Relaxed surfaces of Ti3Si5Sb (Pmmn)

Miller indices refer to the conventional cell with roughly a = 3.6 Å, b = 3.6 Å, c = 21.9 Å. A slab's termination, or an adsorbate's site, needn't be the most stable one. Unless it was free, the lattice is the bulk crystal's, which may come from another functional.

A (001) slab (2 Sb, 10 Si and 6 Ti atoms), relaxed in r2SCAN:
18
Lattice="3.5583 0 0 0 3.5782 0 0 0 34.5174" pbc="T T F"
Sb 2.669 2.684 7.257
Ti 0.89 0.895 8.567
Si 2.669 0.895 10.5
Si 0.89 2.684 10.494
Ti 2.669 2.684 12.53
Si 0.89 0.895 13.076
Si 0.89 2.684 14.666
Ti 2.669 0.895 15.279
Si 0.89 0.895 17.262
Si 2.669 2.684 17.255
Ti 0.89 2.684 19.239
Si 2.669 0.895 19.852
Si 2.669 2.684 21.442
Ti 0.89 0.895 21.987
Si 2.669 0.895 24.023
Si 0.89 2.684 24.017
Ti 2.669 2.684 25.951
Sb 0.89 0.895 27.261

A (115) slab (10 Sb, 50 Si and 30 Ti atoms), relaxed in r2SCAN:
90
Lattice="5.0463 0 0 -2.453 25.1258 0 0 0 24.6502" pbc="T T F"
Sb 1.325 18.802 6.965
Sb 1.325 13.814 7.348
Si 0.063 1.059 7.627
Si 0.062 21.346 7.793
Si 2.605 21.355 7.808
Ti -1.207 23.677 7.849
Si 1.324 24.234 7.796
Si 3.818 3.823 7.949
Si 1.33 8.668 7.861
Si 1.291 3.833 7.97
Ti -1.191 18.987 7.97
Ti 2.527 6.199 8.097
Si 0.01 6.702 8.062
Ti -1.2 13.653 8.119
Ti 2.559 1.482 8.163
Si 0.038 11.322 8.272
Si 2.586 11.335 8.27
Ti 3.824 9.062 8.385
Sb -1.209 16.459 9.079
Ti 1.317 17.722 9.863
Si 0.065 20.044 9.939
Si 2.592 20.031 9.931
Ti 1.334 22.4 9.917
Si 0.097 24.775 9.874
Si 1.277 2.559 10.138
Si 3.804 2.574 10.149
Ti 0.021 4.895 10.145
Si 3.836 7.289 10.139
Ti 0.001 0.209 10.195
Si -1.189 22.799 10.183
Ti 1.305 12.491 10.255
Si 2.542 5.312 10.421
Ti 1.284 7.859 10.449
Si 0.029 10.209 10.471
Si 2.57 10.208 10.473
Sb -1.217 13.494 10.779
Sb 1.315 15.305 11.509
Si 0.06 18.679 12.026
Si 2.578 18.693 12.036
Ti -1.206 16.356 12.088
Ti -1.198 21.077 12.061
Si 2.601 23.562 12.075
Si 1.27 1.279 12.333
Si 3.804 1.255 12.317
Ti 2.545 3.596 12.293
Si 1.296 6.096 12.32
Si 1.325 21.564 12.33
Ti 0.076 24.064 12.357
Si 0.02 4.097 12.575
Ti 3.819 6.582 12.59
Si 0.043 8.966 12.614
Si 2.561 8.98 12.625
Ti 3.827 11.304 12.562
Sb 1.306 12.355 13.141
Sb -1.208 14.165 13.872
Si 0.051 17.452 14.177
Si 2.592 17.45 14.179
Ti 1.337 19.801 14.201
Si 0.079 22.348 14.229
Ti 1.316 15.168 14.395
Ti 0.027 2.324 14.456
Si 3.81 4.86 14.467
Si -1.214 20.37 14.511
Ti 2.601 22.764 14.505
Si -1.182 25.085 14.501
Si 1.344 25.1 14.512
Ti 1.288 5.259 14.733
Si 0.029 7.629 14.719
Si 2.556 7.616 14.712
Si 2.525 2.884 14.776
Ti 1.304 9.937 14.787
Sb 3.831 11.2 15.572
Ti -1.203 18.597 16.265
Si 0.035 16.324 16.38
Si 2.583 16.337 16.378
Ti 2.515 1.052 16.487
Ti -1.225 14.006 16.531
Si 2.611 20.957 16.588
Ti 0.094 21.461 16.553
Ti 3.813 8.672 16.68
Si -1.197 23.837 16.701
Si 1.331 23.827 16.68
Ti 3.828 3.982 16.801
Si 0.016 6.305 16.842
Si 1.292 18.992 16.789
Si 1.297 3.426 16.854
Si 2.559 6.313 16.858
Si -0.035 1.475 17.023
Sb 1.296 13.845 17.303
Sb 1.296 8.857 17.685

A (113) slab (10 Sb, 50 Si and 30 Ti atoms), relaxed in r2SCAN:
90
Lattice="5.0463 0 0 -2.481 23.0097 0 0 0 26.3046" pbc="T T F"
Sb -1.239 14.57 7.045
Si 1.289 5.459 7.357
Si 0.045 17.204 7.52
Si 2.525 17.189 7.521
Ti 3.799 5.958 7.786
Si -0.017 3.599 7.938
Ti 1.282 14.976 7.947
Ti 2.51 3.142 8.064
Si 3.83 0.816 8.348
Si 1.27 0.831 8.38
Sb 3.794 10.078 8.399
Si 2.589 21.137 8.6
Ti 1.272 9.79 9.02
Ti 0.056 21.577 9.029
Si 1.272 19.2 9.093
Ti -1.264 18.649 9.194
Si -0.008 7.529 9.442
Si 2.531 7.533 9.446
Sb 1.282 12.711 9.57
Si 0.032 16.297 9.769
Si 2.542 16.305 9.781
Si 3.804 4.63 9.863
Ti 1.247 5.203 10.048
Ti -1.242 14.036 10.108
Ti 0 2.292 10.316
Si 2.518 2.755 10.522
Si 1.266 0.014 10.772
Si 3.783 0.029 10.764
Si 0.061 20.113 11.043
Ti 3.789 9.021 11.3
Ti 2.564 20.731 11.267
Ti 1.284 17.764 11.561
Sb 1.268 10.104 11.657
Si -1.244 18.264 11.725
Si 0.008 6.794 11.855
Si 2.519 6.803 11.86
Sb -1.252 11.974 12.146
Si 0.014 15.375 12.078
Si 2.548 15.368 12.077
Si 1.266 3.918 12.227
Ti 3.779 4.458 12.407
Ti 1.273 13.113 12.549
Ti 2.521 1.451 12.679
Si -0.007 2.003 12.864
Si 1.29 22.169 13.149
Si -1.234 22.191 13.155
Si 2.544 19.347 13.44
Ti 0.016 19.898 13.626
Ti 1.264 8.237 13.755
Ti -1.242 16.892 13.898
Si 1.271 17.432 14.077
Si -0.011 5.981 14.228
Si 2.523 5.975 14.227
Sb 3.789 9.376 14.159
Si 0.018 14.546 14.445
Si 2.529 14.556 14.45
Si 3.781 3.086 14.579
Sb 1.269 11.246 14.647
Ti 1.254 3.586 14.743
Ti -0.027 0.619 15.038
Ti -1.252 12.329 15.004
Si 2.476 1.237 15.262
Si -1.246 21.32 15.541
Si 1.271 21.335 15.533
Si 0.019 18.595 15.782
Ti 2.537 19.058 15.988
Ti 3.779 7.313 16.197
Ti 1.29 16.147 16.257
Si -1.266 16.72 16.442
Si -0.005 5.045 16.524
Si 2.505 5.053 16.535
Sb 1.255 8.639 16.734
Si 0.006 13.817 16.858
Si 2.545 13.821 16.863
Ti 3.802 2.701 17.111
Si 1.265 2.15 17.211
Ti 1.265 11.559 17.285
Ti 0 22.782 17.276
Si 4.995 0.213 17.704
Sb 3.789 11.272 17.905
Si 1.267 20.519 17.925
Si -1.293 20.534 17.957
Ti 0.027 18.208 18.24
Ti 1.256 6.374 18.358
Si 2.554 17.751 18.366
Ti -1.262 15.392 18.519
Si 2.492 4.146 18.784
Si 0.012 4.161 18.784
Si 1.248 15.89 18.947
Sb 3.777 6.779 19.26

A (114) slab (10 Sb, 50 Si and 30 Ti atoms), relaxed in r2SCAN:
90
Lattice="5.0463 0 0 0.0561 23.9585 0 0 0 25.6756" pbc="T T F"
Ti 3.823 12.947 7.435
Sb 1.302 14.183 7.523
Si 1.331 8.01 7.696
Si 2.592 10.684 7.788
Si 5.065 10.669 7.806
Si 5.058 6.067 8.074
Si 0.058 0.382 8.181
Si 3.816 3.186 8.24
Ti 2.526 5.567 8.172
Ti 3.822 8.428 8.169
Sb 3.846 16.841 8.215
Si 1.293 3.189 8.258
Si 3.83 22.41 8.536
Ti 1.3 21.875 8.644
Ti 2.56 0.864 8.675
Si 0.058 19.526 8.79
Si 2.585 19.526 8.772
Ti 1.322 17.166 9.127
Ti 1.299 12.083 9.61
Si 3.84 6.845 10.099
Si 0.035 9.791 10.09
Si 2.561 9.793 10.086
Sb 3.827 13.231 10.12
Ti 0.022 4.464 10.324
Ti 1.286 7.441 10.344
Si 1.278 2.136 10.539
Si 3.804 2.151 10.547
Si 2.543 4.909 10.567
Si 2.607 23.158 10.55
Sb 1.307 14.95 10.746
Ti 3.838 20.79 10.813
Ti 5.101 23.757 10.819
Si 0.062 18.417 11.033
Si 2.568 18.427 11.037
Si 1.317 21.227 11.045
Ti 3.83 16.122 11.246
Ti 3.826 11.095 12.018
Si 1.297 5.88 12.382
Si 0.046 8.768 12.377
Si 2.56 8.78 12.385
Sb 1.301 12.102 12.487
Ti 2.547 3.379 12.585
Ti 3.818 6.399 12.613
Si 1.27 1.074 12.846
Si 3.804 1.051 12.83
Si 0.022 3.915 12.822
Si 0.062 22.169 12.854
Ti 1.313 19.685 13.063
Ti 2.584 22.706 13.091
Sb 3.83 13.983 13.188
Si 2.571 17.304 13.29
Si 5.085 17.317 13.299
Si 3.834 20.204 13.293
Ti 1.304 14.989 13.658
Ti 1.3 9.962 14.43
Si 3.813 4.858 14.63
Si 0.022 7.668 14.643
Si 2.562 7.657 14.639
Ti 0.029 2.327 14.857
Ti 1.292 5.294 14.862
Sb 3.824 11.134 14.929
Si 2.524 2.926 15.125
Si 2.587 21.175 15.108
Si 1.327 23.933 15.128
Si 3.852 23.948 15.137
Ti 3.844 18.643 15.331
Ti 0.062 21.62 15.351
Sb 1.303 12.853 15.556
Si 0.049 16.293 15.586
Si 2.57 16.292 15.59
Si 1.29 19.239 15.576
Ti 3.831 14.001 16.065
Ti 3.808 8.918 16.549
Si 0.026 6.558 16.885
Si 2.546 6.558 16.903
Ti 2.514 1.262 17.001
Ti 3.831 4.209 17.031
Si 1.3 3.674 17.139
Si 1.314 22.898 17.435
Si 3.838 22.895 17.417
Si 5.017 1.743 17.495
Sb 1.285 9.243 17.461
Ti 1.309 17.656 17.506
Ti 2.604 20.517 17.504
Si 0.073 20.017 17.601
Si 0.065 15.415 17.87
Si 2.539 15.4 17.887
Si 3.8 18.074 17.979
Sb 3.829 11.901 18.153
Ti 1.308 13.137 18.24

A (113) slab (10 Sb, 50 Si and 30 Ti atoms), relaxed in r2SCAN:
90
Lattice="5.0463 0 0 -2.481 23.0097 0 0 0 26.6174" pbc="T T F"
Si 1.47 3.099 7.544
Si 2.581 0.539 7.643
Ti -1.21 12.165 7.933
Sb 1.314 13.4 7.91
Ti 0.037 1.034 8.025
Si -1.223 21.66 8.126
Ti 1.293 21.131 8.314
Sb -1.198 16.071 8.394
Si 0.036 9.927 8.494
Si 2.609 9.949 8.48
Si 1.353 7.285 8.645
Si 0.062 18.808 8.692
Si 2.584 18.813 8.668
Ti 3.84 7.723 9.06
Si 0.036 5.364 9.169
Ti 1.325 16.502 9.246
Ti 2.524 4.767 9.26
Si 3.782 2.507 9.682
Si 1.259 2.481 9.812
Si 2.588 22.599 10.086
Ti 1.311 11.498 10.172
Ti 2.52 0.174 10.312
Sb -1.212 12.698 10.582
Ti -1.2 20.26 10.58
Si 2.573 9.259 10.847
Si 1.323 20.702 10.767
Si 0.04 9.26 10.851
Si 0.065 17.925 11.033
Si 2.572 17.937 11.034
Si 3.849 6.323 11.113
Sb 1.311 14.458 11.071
Ti 1.291 6.944 11.315
Ti -1.212 15.665 11.462
Ti 0.024 3.961 11.6
Si 2.539 4.492 11.788
Si 1.29 1.64 12.139
Si 3.812 1.674 12.107
Si 0.067 21.827 12.476
Ti 3.826 10.736 12.658
Ti 2.587 22.386 12.664
Ti 1.325 19.382 12.936
Sb 1.302 11.786 13.036
Si -1.2 19.907 13.114
Si 0.043 8.45 13.222
Si 2.558 8.465 13.229
Si 0.041 17.05 13.395
Si 2.573 17.035 13.388
Si 1.284 5.593 13.504
Sb -1.218 13.714 13.582
Ti 3.806 6.118 13.681
Ti 2.543 3.114 13.953
Ti 1.304 14.763 13.96
Si 0.017 3.673 14.141
Si 3.799 0.816 14.511
Si 1.276 0.85 14.478
Si 2.591 21.007 14.829
Ti 0.06 21.539 15.017
Ti 1.296 9.835 15.156
Ti -1.207 18.556 15.303
Sb 3.819 11.042 15.546
Si 1.282 19.177 15.505
Si 0.019 7.574 15.584
Si 2.558 7.563 15.583
Si 0.045 16.24 15.766
Si 2.558 16.241 15.771
Si 3.807 4.798 15.85
Ti 1.284 5.239 16.038
Sb 1.296 12.801 16.036
Ti 0.045 2.316 16.306
Ti -1.227 14.002 16.445
Si 2.542 2.9 16.532
Si 1.306 0.009 16.805
Si 1.349 22.993 16.936
Ti 3.806 8.998 17.372
Si 0.048 20.135 17.448
Ti 2.606 20.733 17.357
Ti 1.291 17.777 17.558
Si 0.022 6.692 17.925
Si 2.547 6.686 17.949
Si -1.269 18.215 17.972
Si 0.048 15.573 18.124
Si 2.522 15.551 18.137
Sb 1.283 9.428 18.223
Ti 3.837 4.369 18.303
Si 1.307 3.839 18.491
Ti 2.528 1.456 18.593
Sb -1.23 12.099 18.708
Ti 1.294 13.334 18.685
Si -0.016 1.951 18.974
Si -1.386 22.401 19.074
